Relaxed structures: C2/m TaSb2(20-1) on Fm-3m Cu(111)

3 cells of TaSb2(20-1) on 14 of Cu(111), with [1-32] along [11-2]; the film is strained by +0.9% and −4.0% in the plane and +1.2% along its normal. The learned potential PET-MAD placed the film on the substrate, for up to three pairs of terminations. DFT then relaxed up to 6 Å on each side of the interface, with the rest of the substrate held and the rest of the film rigid, and the same atoms of each slab alone.

The interface (84 Cu, 36 Sb and 18 Ta atoms), relaxed in r2SCAN+rVV10:
138
Lattice="-7.5718 -4.3716 0 2.5239 -8.7432 0 0 0 40.32" pbc="T T F"
Cu -5.047 -10.205 7.372
Cu -2.523 -10.205 7.372
Cu -6.309 -8.019 7.372
Cu -3.785 -8.019 7.372
Cu -1.261 -8.019 7.372
Cu 1.262 -8.019 7.372
Cu -5.047 -5.834 7.372
Cu -2.523 -5.834 7.372
Cu 0.001 -5.834 7.372
Cu -6.309 -3.648 7.372
Cu -3.785 -3.648 7.372
Cu -1.261 -3.648 7.372
Cu -2.523 -1.462 7.372
Cu 0.001 -1.462 7.372
Cu -5.048 -11.663 9.399
Cu -3.786 -9.477 9.399
Cu -1.262 -9.477 9.399
Cu -5.048 -7.291 9.399
Cu -2.524 -7.291 9.399
Cu 0 -7.291 9.399
Cu -6.31 -5.106 9.399
Cu -3.786 -5.105 9.399
Cu -1.262 -5.105 9.399
Cu 1.262 -5.106 9.399
Cu -5.048 -2.92 9.399
Cu -2.524 -2.92 9.399
Cu 0 -2.92 9.399
Cu -1.262 -0.734 9.399
Cu -3.781 -10.927 11.432
Cu -5.043 -8.741 11.432
Cu -2.519 -8.741 11.432
Cu 0.005 -8.741 11.432
Cu -6.305 -6.555 11.432
Cu -3.781 -6.555 11.432
Cu -1.257 -6.555 11.432
Cu 1.267 -6.555 11.432
Cu -7.567 -4.369 11.432
Cu -5.043 -4.369 11.432
Cu -2.519 -4.369 11.432
Cu 0.005 -4.369 11.432
Cu -3.781 -2.184 11.432
Cu -1.257 -2.184 11.432
Cu -5.029 -10.215 13.473
Cu -2.521 -10.185 13.485
Cu -6.308 -8.002 13.486
Cu -3.8 -8.017 13.508
Cu -1.273 -8.016 13.477
Cu 1.265 -8.033 13.498
Cu -5.055 -5.837 13.479
Cu -2.52 -5.845 13.475
Cu 0.015 -5.844 13.461
Cu -6.302 -3.657 13.463
Cu -1.248 -3.655 13.483
Cu -3.769 -3.648 13.459
Cu -2.522 -1.457 13.502
Cu -0.022 -1.459 13.496
Cu -5.016 -11.694 15.508
Cu -2.51 -11.646 15.464
Cu -1.262 -9.444 15.545
Cu -0.012 -7.317 15.515
Cu -6.341 -5.124 15.515
Cu -3.78 -5.119 15.487
Cu -1.238 -5.145 15.491
Cu 1.287 -5.089 15.465
Cu -2.484 -2.932 15.512
Cu -3.786 -9.471 15.572
Cu 1.238 -9.48 15.646
Cu -5.062 -7.27 15.587
Cu -2.547 -7.301 15.564
Cu -0.012 -2.888 15.56
Cu 1.289 -6.532 17.4
Cu -5.039 -4.369 17.418
Cu -3.763 -2.214 17.442
Cu -2.492 -4.398 17.49
Cu 0 -4.408 17.455
Cu -3.77 -10.956 17.585
Cu -5.064 -8.717 17.613
Cu -3.816 -6.564 17.644
Cu -1.254 -6.636 17.594
Cu -2.49 -8.783 17.665
Cu -6.288 -6.54 17.697
Cu -0.031 -0.027 17.665
Cu -0.003 -8.766 17.774
Cu -1.241 -2.214 17.783
Sb -3.953 -9.398 19.846
Sb 0.859 -7.119 19.765
Sb -2.508 -5.655 19.757
Sb -5.883 -4.176 19.767
Sb 0.235 -3.531 19.826
Sb -3.101 -2.095 19.855
Ta -1.536 -8.235 20.648
Ta -4.909 -6.782 20.634
Ta -0.699 -0.94 20.645
Ta -4.725 -11.453 21.833
Ta -0.532 -5.63 21.819
Ta -3.892 -4.178 21.822
Sb -2.282 -10.296 22.42
Sb -5.658 -8.837 22.411
Sb -1.447 -3.012 22.415
Sb 0.413 -8.247 22.784
Sb -2.959 -6.797 22.779
Sb -6.324 -5.337 22.78
Sb -4.778 -11.642 24.789
Sb -0.571 -5.814 24.789
Sb -3.937 -4.356 24.789
Sb -2.077 -9.561 25.109
Sb -5.442 -8.104 25.109
Sb -1.236 -2.275 25.109
Ta 0.37 -8.4 25.755
Ta -2.995 -6.942 25.755
Ta -6.36 -5.485 25.755
Ta -2.825 -11.634 26.932
Ta 1.382 -5.806 26.932
Ta -1.984 -4.348 26.932
Sb -3.747 -9.012 27.581
Sb 0.46 -3.184 27.581
Sb -2.905 -1.726 27.581
Sb 2.323 -8.389 27.901
Sb -1.043 -6.932 27.901
Sb -4.408 -5.475 27.901
Sb -2.869 -11.791 29.85
Sb 1.338 -5.962 29.85
Sb -2.027 -4.505 29.85
Sb -0.174 -9.719 30.275
Sb -3.539 -8.262 30.275
Sb 0.667 -2.433 30.275
Ta 2.283 -8.556 30.819
Ta -1.083 -7.099 30.819
Ta -4.448 -5.641 30.819
Ta -4.31 -10.389 31.927
Ta -0.103 -4.56 31.927
Ta -3.468 -3.103 31.927
Sb -1.854 -9.166 32.819
Sb -5.22 -7.708 32.819
Sb -1.013 -1.88 32.819
Sb 0.879 -7.081 33.05
Sb -2.486 -5.624 33.05
Sb -5.851 -4.167 33.05

The strained slab of C2/m TaSb2(20-1) alone (36 Sb and 18 Ta atoms), relaxed in r2SCAN+rVV10:
54
Lattice="-7.5718 -4.3716 0 2.5239 -8.7432 0 0 0 26.88" pbc="T T F"
Sb 0.874 -7.033 6.794
Sb -2.491 -5.575 6.794
Sb -5.856 -4.118 6.794
Sb -3.982 -9.335 6.862
Sb 0.225 -3.507 6.862
Sb -3.141 -2.049 6.862
Ta -1.548 -8.17 7.79
Ta -4.913 -6.713 7.79
Ta -0.707 -0.885 7.79
Ta -4.746 -11.453 8.932
Ta -0.54 -5.624 8.932
Ta -3.905 -4.167 8.932
Sb -2.302 -10.285 9.468
Sb -5.668 -8.828 9.468
Sb -1.461 -2.999 9.468
Sb 0.392 -8.236 9.886
Sb -2.973 -6.779 9.886
Sb -6.338 -5.322 9.886
Sb -4.788 -11.643 11.885
Sb -0.581 -5.815 11.885
Sb -3.947 -4.358 11.885
Sb -2.087 -9.562 12.205
Sb -5.452 -8.105 12.205
Sb -1.246 -2.276 12.205
Ta 0.36 -8.401 12.851
Ta -3.005 -6.944 12.851
Ta -6.371 -5.486 12.851
Ta -2.835 -11.636 14.028
Ta 1.372 -5.807 14.028
Ta -1.994 -4.35 14.028
Sb -3.757 -9.014 14.677
Sb 0.45 -3.185 14.677
Sb -2.915 -1.728 14.677
Sb 2.312 -8.391 14.997
Sb -1.053 -6.933 14.997
Sb -4.418 -5.476 14.997
Sb -2.879 -11.792 16.946
Sb 1.328 -5.963 16.946
Sb -2.037 -4.506 16.946
Sb -0.184 -9.72 17.371
Sb -3.55 -8.263 17.371
Sb 0.657 -2.434 17.371
Ta 2.272 -8.557 17.915
Ta -1.093 -7.1 17.915
Ta -4.458 -5.643 17.915
Ta -4.32 -10.39 19.023
Ta -0.113 -4.561 19.023
Ta -3.478 -3.104 19.023
Sb -1.865 -9.167 19.915
Sb -5.23 -7.71 19.915
Sb -1.023 -1.881 19.915
Sb 0.869 -7.083 20.146
Sb -2.496 -5.626 20.146
Sb -5.862 -4.168 20.146
